Relaxed point defects in CdIn4P4S (R3m)

Each is one defect in a periodic cell, named by the atoms that it adds and removes. Nearby atoms may have rearranged, and its site needn't be the most stable one. Unless it was free, the lattice is the bulk crystal's, which may come from another functional.

Zn in place of one In atom (Cd7In27P28S7Zn, charge -1), relaxed in r2SCAN+rVV10:
70
Lattice="-8.3127 -7.199 0 2.0782 -10.7985 0 0 -2.3997 16.999" pbc="T T T"
P -6.242 -17.998 2.497
P -4.163 -14.395 2.477
P -6.241 -10.802 2.476
P -2.083 -10.798 2.496
P -4.161 -7.199 2.491
P 0.001 -7.193 2.478
P -2.083 -3.599 2.495
In -6.232 -15.598 3.327
In -4.159 -12.003 3.328
In -0.001 -12.004 3.337
In -6.233 -8.408 3.322
In -2.07 -8.397 3.322
In -4.159 -4.801 3.326
In 0.005 -4.803 3.334
P -6.239 -15.597 5.897
P -4.163 -11.998 5.899
P -0.011 -11.999 5.909
P -6.239 -8.399 5.894
P -2.079 -8.394 5.895
P -4.16 -4.802 5.901
P 0 -4.793 5.907
In -4.155 -16.801 6.748
In -4.152 -9.6 6.74
In 0.004 -9.601 6.749
In -6.232 -13.203 6.753
In -2.084 -13.208 6.755
In -2.07 -6.002 6.753
In 0.002 -2.395 6.755
P -4.163 -16.792 9.308
P -6.24 -13.2 9.312
P -2.095 -13.206 9.319
P -4.158 -9.593 9.304
P 0 -9.596 9.309
P -2.066 -6.003 9.319
P -0.003 -2.379 9.32
In -6.23 -17.982 10.209
In -4.168 -14.406 10.207
In -6.235 -10.801 10.15
In -2.072 -10.802 10.152
In -4.154 -7.193 10.154
In 0.015 -7.21 10.208
In -2.074 -3.599 10.151
P -0.001 -14.391 12.715
P -6.248 -10.781 12.712
P -2.087 -10.811 12.715
P -4.142 -7.188 12.717
P -6.232 -17.842 12.758
P -4.291 -14.462 12.755
P 0.126 -7.277 12.757
Zn -6.224 -15.598 13.534
In -2.127 -15.561 13.491
In -4.168 -12.049 13.491
In 0.06 -11.967 13.491
In -6.269 -8.36 13.492
In -2.022 -8.385 13.491
In 0.004 -4.863 13.487
S -6.238 -15.598 15.885
S -2.085 -15.598 16.008
S -4.169 -11.999 16.008
S -0.005 -11.993 16.008
S -6.24 -8.392 16.008
S -2.078 -8.403 16.008
S -0.002 -4.8 16.005
Cd -4.215 -16.765 16.95
Cd -6.24 -13.263 16.949
Cd -2.084 -13.198 16.976
Cd -4.161 -9.599 16.97
Cd 0.052 -9.567 16.951
Cd -2.08 -6.001 16.975
Cd -0.005 -2.402 16.976

Zn in place of one In atom (Cd7In27P28S7Zn, charge +1), relaxed in r2SCAN+rVV10:
70
Lattice="-8.3127 -7.199 0 2.0782 -10.7985 0 0 -2.3997 16.999" pbc="T T T"
P -6.243 -17.975 2.511
P -4.165 -14.396 2.485
P -6.244 -10.804 2.496
P -2.103 -10.81 2.513
P -4.162 -7.195 2.489
P -0.005 -7.199 2.497
P -2.064 -3.605 2.508
In -6.245 -15.567 3.408
In -4.189 -12.004 3.408
In -0.014 -11.989 3.358
In -6.249 -8.393 3.351
In -2.091 -8.393 3.357
In -4.168 -4.784 3.352
In -0.001 -4.802 3.412
P -6.215 -15.451 5.948
P -4.281 -12.077 5.949
P 0.008 -11.99 5.908
P -6.246 -8.391 5.902
P -2.087 -8.418 5.906
P -4.128 -4.792 5.904
P 0.131 -4.886 5.951
In -4.18 -16.753 6.741
In -2.125 -13.16 6.742
In 0.039 -9.555 6.747
In -2.036 -5.981 6.746
In -0.009 -2.452 6.741
Zn -6.245 -13.187 6.77
In -4.186 -9.636 6.751
P -6.222 -13.201 9.144
P -4.149 -16.793 9.295
P -2.071 -13.198 9.297
P -4.157 -9.607 9.302
P 0.013 -9.591 9.299
P -2.066 -6.006 9.3
P 0.009 -2.408 9.296
In -6.226 -18.001 10.139
In -4.189 -14.37 10.111
In -6.235 -10.853 10.115
In -2.069 -10.796 10.139
In -4.153 -7.199 10.134
In 0.052 -7.168 10.115
In -2.074 -3.602 10.141
P -6.233 -17.999 12.701
P -4.16 -14.394 12.679
P -6.234 -10.808 12.683
P -2.075 -10.796 12.7
P -4.154 -7.199 12.695
P 0.01 -7.19 12.682
P -2.076 -3.599 12.703
In -6.227 -15.597 13.506
In -2.078 -15.597 13.502
In -4.152 -12.002 13.508
In 0.005 -12.001 13.517
In -6.227 -8.411 13.499
In -2.063 -8.394 13.5
In 0.008 -4.801 13.518
S -6.238 -15.601 16.008
S -2.077 -15.603 16.007
S -4.159 -12.001 16.011
S -0.011 -12.004 16.021
S -6.235 -8.405 16.003
S -2.074 -8.395 16.005
S 0.001 -4.79 16.02
Cd -6.233 -20.389 16.988
Cd -4.155 -16.804 16.966
Cd -6.234 -13.206 16.978
Cd -2.087 -13.213 16.989
Cd -4.15 -9.602 16.968
Cd 0.001 -9.604 16.978
Cd -2.07 -6.004 16.985

Zn in place of one In atom (Cd7In27P28S7Zn, atomic moments summing to 0.6 μB), relaxed in r2SCAN+rVV10:
70
Lattice="-8.3127 -7.199 0 2.0782 -10.7985 0 0 -2.3997 16.999" pbc="T T T"
Cd -6.236 -17.987 0.001
Cd -2.091 -10.809 0.004
Cd -2.072 -3.601 0
P -6.239 -17.976 2.517
P -4.163 -14.396 2.498
P -6.24 -10.804 2.505
P -2.1 -10.812 2.52
P -4.159 -7.196 2.5
P -0.002 -7.199 2.504
P -2.063 -3.606 2.516
In -6.237 -15.576 3.409
In -4.179 -12.008 3.412
In -0.005 -11.995 3.356
In -6.241 -8.399 3.351
In -2.08 -8.4 3.355
In -4.16 -4.79 3.354
In 0.009 -4.807 3.411
P 0.005 -11.99 5.911
P -6.246 -8.388 5.906
P -2.089 -8.417 5.91
P -4.134 -4.79 5.91
P -6.222 -15.451 5.954
P -4.287 -12.074 5.957
P 0.124 -4.881 5.955
In -4.182 -16.758 6.731
In -2.124 -13.161 6.732
In -4.179 -9.643 6.737
In 0.046 -9.561 6.734
In -2.033 -5.985 6.734
In -0.003 -2.456 6.729
Zn -6.24 -13.198 6.753
P -6.23 -13.199 9.146
P -4.154 -16.79 9.297
P -2.078 -13.196 9.297
P -4.16 -9.602 9.3
P 0.007 -9.59 9.298
P -2.07 -6.002 9.299
P 0.006 -2.405 9.296
In -6.227 -18.002 10.128
In -4.192 -14.371 10.102
In -6.232 -10.854 10.102
In -2.07 -10.797 10.129
In -4.152 -7.199 10.122
In 0.051 -7.172 10.102
In -2.074 -3.601 10.129
P -6.235 -17.996 12.698
P -4.16 -14.392 12.68
P -6.235 -10.805 12.679
P -2.077 -10.794 12.699
P -4.155 -7.197 12.692
P 0.009 -7.189 12.68
P -2.078 -3.598 12.7
In -6.227 -15.596 13.505
In -2.078 -15.597 13.502
In -4.153 -12.001 13.507
In 0.005 -12.001 13.515
In -6.227 -8.409 13.497
In -2.064 -8.393 13.498
In 0.009 -4.8 13.514
S -6.238 -15.598 16.008
S -2.078 -15.6 16.009
S -4.161 -11.998 16.011
S -0.012 -12.002 16.019
S -6.236 -8.402 16.003
S -2.076 -8.392 16.004
S -0.001 -4.789 16.018
Cd -4.158 -16.801 16.985
Cd -6.237 -13.202 16.993
Cd -4.152 -9.597 16.984
Cd -0.002 -9.6 16.992

One In vacancy (Cd7In27P28S7, net moment 1 μB), relaxed in r2SCAN+rVV10:
69
Lattice="8.3127 7.199 0 -10.3909 3.5995 0 -20.7817 4.7993 16.999" pbc="T T T"
P -2.07 3.607 2.449
P -10.396 3.6 2.478
P -6.234 3.6 2.473
P -8.311 7.199 2.467
P -4.153 7.198 2.483
P 0.001 7.195 2.459
P 4.155 7.198 2.475
In -4.146 2.406 3.312
In -10.391 6.008 3.323
In -6.234 5.999 3.326
In -2.07 5.999 3.33
In -8.318 9.597 3.327
In -4.161 9.6 3.335
In -0.003 9.596 3.316
P -8.323 2.388 5.89
P -14.552 5.997 5.888
P -10.402 5.995 5.897
P -6.242 5.989 5.903
P -12.479 9.601 5.904
P -8.322 9.593 5.9
P -4.173 9.593 5.909
In -12.48 4.798 6.764
In -8.324 4.788 6.752
In -14.548 8.39 6.765
In -10.403 8.396 6.756
In -6.252 8.386 6.768
In -2.091 8.407 6.77
In -8.319 11.997 6.755
P -16.636 4.797 9.316
P -12.476 4.796 9.317
P -18.732 8.376 9.309
P -14.542 8.382 9.328
P -10.427 8.391 9.311
P -6.262 8.38 9.336
P -12.487 12.008 9.333
In -16.636 7.205 10.176
In -8.365 7.172 10.176
In -14.558 10.785 10.182
In -10.406 10.794 10.174
In -6.24 10.794 10.176
In -20.804 7.207 10.266
In -12.476 7.178 10.27
P -24.935 7.177 12.734
P -16.602 7.18 12.735
P -18.779 10.775 12.731
P -14.54 10.795 12.741
P -10.438 10.826 12.732
P -12.208 7.042 12.789
P -20.78 7.489 12.787
In -14.42 6.034 13.486
In -22.747 6.065 13.49
In -18.793 6.084 13.498
In -12.467 9.463 13.494
In -16.665 9.601 13.531
In -18.744 13.196 13.535
S -20.751 9.608 15.79
S -22.848 6.019 16.011
S -18.702 6.018 16.017
S -24.909 9.588 16.009
S -16.631 9.59 16.036
S -22.846 13.184 16.014
S -18.72 13.198 16.037
Cd -27.007 8.418 16.94
Cd -22.705 8.482 16.895
Cd -18.831 8.469 16.923
Cd -20.787 11.845 16.917
Cd -16.611 12.012 16.941
Cd -12.463 11.992 16.942
Cd -24.927 11.986 16.951

Si in place of one P atom (Cd7In28P27S7Si, charge +3), loosely relaxed in r2SCAN+rVV10:
70
Lattice="-8.3127 -7.199 0 2.0782 -10.7985 0 0 -2.3997 16.999" pbc="T T T"
P -4.055 -14.245 2.419
P -0.144 -7.023 2.432
P -6.264 -10.671 2.481
P -2.091 -10.704 2.481
P -4.163 -7.094 2.48
P -2.084 -3.46 2.503
In -6.258 -15.23 2.791
In -4.181 -11.864 3.296
In -2.123 -8.345 3.331
In -0.009 -4.648 3.324
P -6.23 -17.721 3.357
In -4.114 -4.733 3.353
In -0.131 -11.935 3.453
In -6.1 -8.351 3.472
Si -6.31 -16.825 5.407
P -4.094 -12.15 5.856
P -2.212 -8.433 5.877
P -0.044 -4.881 5.874
P -4.134 -4.823 5.902
P 0.045 -12.038 6
P -6.137 -8.578 6
In -4.074 -16.926 6.726
In -4.12 -9.793 6.835
In -0.177 -9.521 6.752
In -2.115 -6.067 6.791
In 0.046 -2.486 6.797
In -2.035 -13.276 6.864
In -6.232 -12.906 6.871
P -4.155 -16.816 9.262
P -6.232 -13.253 9.343
P 0.017 -9.604 9.274
P -2.085 -6.019 9.322
P 0.018 -2.443 9.334
P -2.057 -13.216 9.377
P -4.133 -9.659 9.356
In -6.214 -18.026 10.109
In -4.123 -14.445 10.149
In -4.163 -7.236 10.109
In -6.218 -10.829 10.19
In -2.035 -10.813 10.177
In -0.026 -7.232 10.159
In -2.05 -3.631 10.179
P -6.23 -17.994 12.681
P -4.158 -14.4 12.697
P -6.23 -10.805 12.741
P -2.068 -10.784 12.726
P -4.156 -7.186 12.669
P 0.003 -7.208 12.708
P -2.061 -3.588 12.735
In -6.221 -15.604 13.491
In -2.066 -15.594 13.471
In -4.135 -12.009 13.496
In 0.008 -11.98 13.5
In -6.212 -8.384 13.47
In -2.086 -8.383 13.493
In 0.009 -4.824 13.5
S -6.253 -15.54 16.002
S -2.065 -15.542 15.974
S -4.138 -11.967 16.002
S -0.03 -11.912 16.044
S -6.199 -8.328 16.013
S -2.141 -8.321 15.993
S -0.007 -4.816 16.038
Cd 0.002 -2.369 16.399
Cd -4.147 -16.687 16.89
Cd -0.057 -9.461 16.901
Cd -6.185 -13.152 16.969
Cd -2.095 -13.188 16.97
Cd -4.144 -9.601 16.974
Cd -2.136 -5.956 16.996

Si in place of one P atom (Cd7In28P27S7Si, charge +2, atomic moments summing to 0.5 μB), loosely relaxed in r2SCAN+rVV10:
70
Lattice="-8.3127 -7.199 0 2.0782 -10.7985 0 0 -2.3997 16.999" pbc="T T T"
Cd -6.194 -10.733 0.024
Cd -4.125 -7.194 0.014
Cd -2.132 -3.528 0.013
P -4.04 -14.142 2.388
P -0.153 -6.932 2.418
P -6.279 -10.564 2.528
P -2.064 -10.623 2.488
P -4.16 -7.024 2.516
P -2.087 -3.33 2.514
In -6.249 -15.097 2.874
In -4.158 -11.775 3.319
In -0.045 -4.569 3.347
In -2.103 -8.274 3.373
In -4.119 -4.638 3.365
In -0.083 -11.797 3.525
In -6.157 -8.209 3.519
P -6.24 -17.486 3.609
Si -6.212 -16.229 5.583
P -4.154 -12.166 5.854
P -2.12 -8.504 5.919
P -4.128 -4.89 5.91
P -0.003 -4.899 5.872
P -0.038 -12.15 6.037
P -6.148 -8.564 6.029
In -6.263 -13.492 6.463
In -4.071 -16.943 6.8
In -2.115 -13.335 6.825
In -4.129 -9.813 6.818
In -0.102 -9.719 6.812
In -2.069 -6.094 6.754
In 0.035 -2.508 6.788
P -6.238 -13.351 9.102
P -4.139 -16.872 9.329
P -4.136 -9.705 9.346
P 0.007 -9.679 9.335
P -2.074 -6.07 9.302
P 0.005 -2.486 9.327
P -2.093 -13.275 9.357
In -6.211 -18.08 10.144
In -4.188 -14.468 10.126
In -6.231 -10.953 10.055
In -4.139 -7.285 10.123
In 0.019 -7.261 10.106
In -2.075 -3.676 10.144
In -2.061 -10.882 10.187
P -6.234 -10.851 12.647
P -6.229 -18.021 12.715
P -4.175 -14.405 12.682
P -2.084 -10.805 12.739
P -4.147 -7.206 12.676
P 0.014 -7.227 12.67
P -2.065 -3.609 12.708
In -2.078 -15.6 13.448
In -6.201 -8.437 13.436
In -6.223 -15.617 13.502
In -4.16 -12.02 13.508
In -0.004 -12.007 13.497
In -2.07 -8.392 13.489
In 0.012 -4.843 13.471
S -6.25 -15.518 16.01
S -2.063 -15.525 15.95
S -4.148 -11.956 16.013
S -0.031 -11.906 16.042
S -6.179 -8.339 15.988
S -2.138 -8.299 15.99
S 0 -4.807 16.008
Cd 0.009 -2.357 16.374
Cd -4.139 -16.692 16.875
Cd -0.055 -9.451 16.906
Cd -2.099 -13.184 16.986

Si in place of one P atom (Cd7In28P27S7Si, charge +1), loosely relaxed in r2SCAN+rVV10:
70
Lattice="-8.3127 -7.199 0 2.0782 -10.7985 0 0 -2.3997 16.999" pbc="T T T"
Cd -2.11 -3.681 0.021
Cd -0.035 -0.046 0.009
Cd -2.164 -11.029 0.087
Cd -6.268 -10.355 0.141
Cd -3.989 -7.317 0.062
P -4.201 -14.391 2.415
P -6.221 -18 2.516
P 0.026 -7.18 2.457
P -2.102 -3.594 2.518
P -6.246 -10.789 2.561
P -2.076 -10.809 2.562
P -4.136 -7.216 2.553
In -6.231 -15.602 3.343
In -4.148 -12.019 3.328
In -2.031 -8.397 3.348
In -4.197 -4.794 3.301
In -0.027 -4.792 3.35
In 0.029 -12 3.358
In -6.226 -8.382 3.406
P -6.238 -15.552 5.908
P -4.174 -11.966 5.884
P 0.018 -11.955 5.919
P -2.05 -8.355 5.911
P -4.195 -4.748 5.869
P -0.013 -4.722 5.929
P -6.231 -8.359 5.961
In -6.246 -13.153 6.726
In -2.072 -13.149 6.682
In -4.127 -9.569 6.717
In -2.102 -5.941 6.684
In -4.164 -16.756 6.758
In 0.023 -9.569 6.759
In 0.003 -2.322 6.83
P -2.039 -13.082 9.235
P -2.133 -5.874 9.241
P -4.133 -16.693 9.34
P -6.245 -13.114 9.287
P -4.151 -9.529 9.283
P -0.025 -9.495 9.339
P -0.004 -2.225 9.452
In -0.065 -7.065 10.043
In -4.092 -14.261 10.05
In -6.223 -10.721 10.125
In -2.088 -10.729 10.148
In -4.136 -7.146 10.138
In -2.089 -3.508 10.146
In -6.228 -17.764 10.264
P -4.022 -14.294 12.612
P -0.1 -7.057 12.607
P -0.059 -14.377 12.704
P -6.231 -10.78 12.686
P -2.091 -10.778 12.709
P -4.112 -7.228 12.7
In -6.223 -15.328 12.951
Si -6.243 -17.907 13.393
In -2.07 -15.66 13.52
In -4.164 -11.945 13.511
In -2.032 -8.41 13.521
In -0.016 -4.695 13.485
In -0.085 -12.036 13.601
In -6.148 -8.428 13.58
S -6.238 -16.565 15.238
S -2.141 -15.749 16.006
S -4.124 -12.102 16.006
S -1.995 -8.457 16.014
S -0.064 -4.851 15.982
S -0.134 -12.223 16.101
S -6.123 -8.677 16.08
Cd -4.179 -17.063 16.913
Cd 0.002 -9.809 16.947

Si in place of one P atom (Cd16In64P63S16Si, charge -1), relaxed in r2SCAN+rVV10:
160
Lattice="-16.6254 0 0 -8.3127 -14.398 0 -8.3127 4.7993 16.999" pbc="T T T"
Cd -16.627 -14.381 0.02
Cd -18.703 -10.794 0.004
Cd -14.554 -10.8 0.005
Cd -20.769 -7.207 0.019
Cd -16.624 -7.202 0.004
Cd -12.485 -7.209 0.019
P -22.861 -10.796 2.504
P -18.7 -10.795 2.512
P -14.554 -10.797 2.513
P -10.393 -10.798 2.504
P -20.776 -7.203 2.528
P -16.626 -7.205 2.512
P -12.477 -7.204 2.528
P -8.314 -7.2 2.507
P -18.705 -3.601 2.504
P -14.546 -3.601 2.504
P -10.392 -3.6 2.507
P -6.235 -3.6 2.508
P -16.626 0 2.504
P -12.468 0.001 2.503
P -8.314 0.009 2.528
P -4.16 -0.002 2.504
In -24.94 -11.997 3.338
In -20.781 -11.997 3.334
In -12.474 -11.998 3.334
In -22.864 -8.398 3.345
In -10.39 -8.399 3.346
In -20.785 -4.798 3.346
In -16.626 -4.803 3.334
In -12.468 -4.799 3.346
In -8.314 -4.8 3.342
In -18.707 -1.201 3.338
In -14.547 -1.201 3.338
In -10.393 -1.203 3.345
In -6.237 -1.203 3.345
In -16.628 -11.994 3.36
In -18.701 -8.4 3.36
In -14.552 -8.402 3.36
P -24.937 -11.996 5.899
P -20.776 -11.993 5.894
P -16.626 -11.995 5.922
P -12.475 -11.994 5.894
P -22.86 -8.398 5.911
P -18.702 -8.398 5.922
P -14.548 -8.399 5.922
P -10.389 -8.4 5.911
P -20.782 -4.796 5.912
P -16.626 -4.805 5.894
P -12.469 -4.798 5.912
P -8.313 -4.799 5.909
P -18.705 -1.199 5.899
P -14.546 -1.2 5.899
P -10.393 -1.201 5.911
P -6.235 -1.199 5.911
In -24.937 -9.601 6.747
In -20.783 -9.6 6.745
In -12.468 -9.601 6.745
In -22.86 -5.998 6.743
In -18.703 -5.995 6.745
In -14.55 -5.996 6.746
In -10.391 -6 6.743
In -20.78 -2.396 6.747
In -16.626 -2.407 6.729
In -12.473 -2.399 6.747
In -8.314 -2.4 6.743
In -18.711 1.205 6.729
In -14.54 1.204 6.73
In -10.395 1.2 6.744
In -6.233 1.201 6.744
In -16.626 -9.598 6.755
P -24.934 -9.602 9.308
P -20.783 -9.602 9.307
P -16.624 -9.598 9.315
P -12.462 -9.602 9.307
P -22.858 -5.997 9.307
P -18.703 -5.992 9.307
P -14.548 -5.994 9.307
P -10.39 -6 9.306
P -20.778 -2.394 9.308
P -16.627 -2.397 9.274
P -12.474 -2.399 9.309
P -8.314 -2.399 9.306
P -18.702 1.202 9.274
P -14.546 1.199 9.275
P -10.394 1.198 9.305
P -6.229 1.2 9.306
In -22.859 -10.815 10.15
In -18.704 -10.801 10.141
In -14.543 -10.799 10.141
In -24.936 -7.203 10.138
In -20.778 -7.201 10.135
In -16.626 -7.195 10.142
In -12.473 -7.201 10.136
In -22.856 -3.595 10.138
In -18.693 -3.588 10.149
In -10.396 -3.598 10.138
In -20.767 0.009 10.15
In -12.482 0.004 10.148
In -8.312 0.004 10.135
In -27.011 -10.813 10.15
In -14.563 -3.59 10.15
In -16.625 0.001 10.167
P -27.006 -10.778 12.714
P -22.856 -10.778 12.713
P -18.705 -10.8 12.707
P -14.539 -10.8 12.707
P -24.937 -7.198 12.704
P -20.778 -7.201 12.7
P -16.624 -7.191 12.707
P -12.471 -7.198 12.701
P -22.863 -3.6 12.705
P -18.727 -3.608 12.713
P -14.531 -3.604 12.714
P -10.39 -3.6 12.704
P -20.798 -0.011 12.713
Si -16.628 0 12.705
P -12.451 -0.016 12.711
P -8.311 0.003 12.7
In -27.023 -8.394 13.513
In -22.852 -8.396 13.513
In -18.7 -8.4 13.511
In -14.549 -8.399 13.511
In -24.94 -4.8 13.51
In -20.786 -4.809 13.514
In -16.629 -4.78 13.507
In -12.473 -4.805 13.512
In -22.866 -1.196 13.513
In -18.685 -1.189 13.524
In -14.57 -1.185 13.525
In -10.383 -1.198 13.513
In -20.761 2.394 13.505
In -16.618 2.375 13.525
In -12.479 2.387 13.505
In -8.309 2.402 13.511
S -31.172 -8.396 16.014
S -27.016 -8.387 16.018
S -22.86 -8.392 16.017
S -18.706 -8.399 16.015
S -29.09 -4.801 16.017
S -24.939 -4.798 16.013
S -20.792 -4.804 16.018
S -16.63 -4.793 16.014
S -27.009 -1.204 16.018
S -22.866 -1.201 16.018
S -18.74 -1.218 16.048
S -14.516 -1.219 16.05
S -24.936 2.399 16.014
S -20.774 2.4 16.012
S -16.624 2.44 16.049
S -12.473 2.394 16.013
Cd -18.705 -5.995 16.993
Cd -14.553 -5.991 16.992
Cd -16.629 -2.382 16.989
Cd -22.85 1.201 16.993
Cd -18.687 1.191 16.988
Cd -14.563 1.19 16.99
Cd -10.396 1.197 16.993
Cd -20.778 4.796 16.992
Cd -12.475 4.79 16.992
Cd -8.313 4.799 16.995

One S vacancy (Cd7In28P28S6), relaxed in r2SCAN+rVV10:
69
Lattice="8.3127 7.199 0 -10.3909 3.5995 0 -20.7817 4.7993 16.999" pbc="T T T"
Cd -2.299 3.491 0.046
Cd 2.333 3.472 0.054
P -0.001 7.114 2.266
P -10.398 3.555 2.478
P -6.231 3.575 2.469
P -2.057 3.6 2.511
P -8.321 7.191 2.512
P -4.162 7.178 2.486
P 4.16 7.189 2.486
In 0.004 9.509 3.225
In -4.156 2.385 3.338
In -10.387 5.945 3.325
In -6.228 5.967 3.342
In -2.049 6.023 3.316
In -8.339 9.617 3.299
In -4.168 9.573 3.345
P -8.314 2.373 5.821
P -14.538 6.006 5.901
P -10.39 5.998 5.888
P -6.234 5.99 5.905
P -12.458 9.625 5.89
P -8.321 9.604 5.869
P -4.164 9.595 5.912
In -12.463 4.799 6.749
In -8.319 4.769 6.712
In -14.527 8.408 6.743
In -10.391 8.404 6.733
In -6.254 8.398 6.741
In -8.318 12.004 6.722
In -2.069 8.425 6.765
P -16.629 4.824 9.287
P -12.467 4.822 9.316
P -18.708 8.413 9.287
P -14.518 8.421 9.315
P -10.394 8.427 9.298
P -6.262 8.405 9.312
P -12.466 12.08 9.344
In -14.553 3.616 10.13
In -16.618 7.229 10.124
In -14.543 10.835 10.127
In -10.398 10.83 10.145
In -12.442 7.211 10.192
In -8.346 7.202 10.179
In -20.779 7.29 10.253
P -24.936 7.237 12.697
P -16.628 7.243 12.692
P -10.399 10.835 12.71
P -14.547 10.857 12.697
P -12.377 7.186 12.762
P -18.81 10.79 12.753
P -20.775 7.435 12.85
In -22.814 6.074 13.475
In -18.743 6.057 13.467
In -14.523 6.059 13.462
In -12.491 9.602 13.491
In -16.66 9.671 13.452
In -18.691 13.207 13.49
In -20.785 9.771 14.174
S -22.844 5.988 15.998
S -18.716 5.987 15.993
S -24.976 9.599 15.987
S -16.594 9.614 15.979
S -22.797 13.135 15.999
S -18.758 13.124 15.999
Cd -20.782 11.495 16.684
Cd -27.051 8.315 16.958
Cd -24.888 12.012 16.976
Cd -16.65 12.012 16.976
Cd -22.853 15.528 16.973
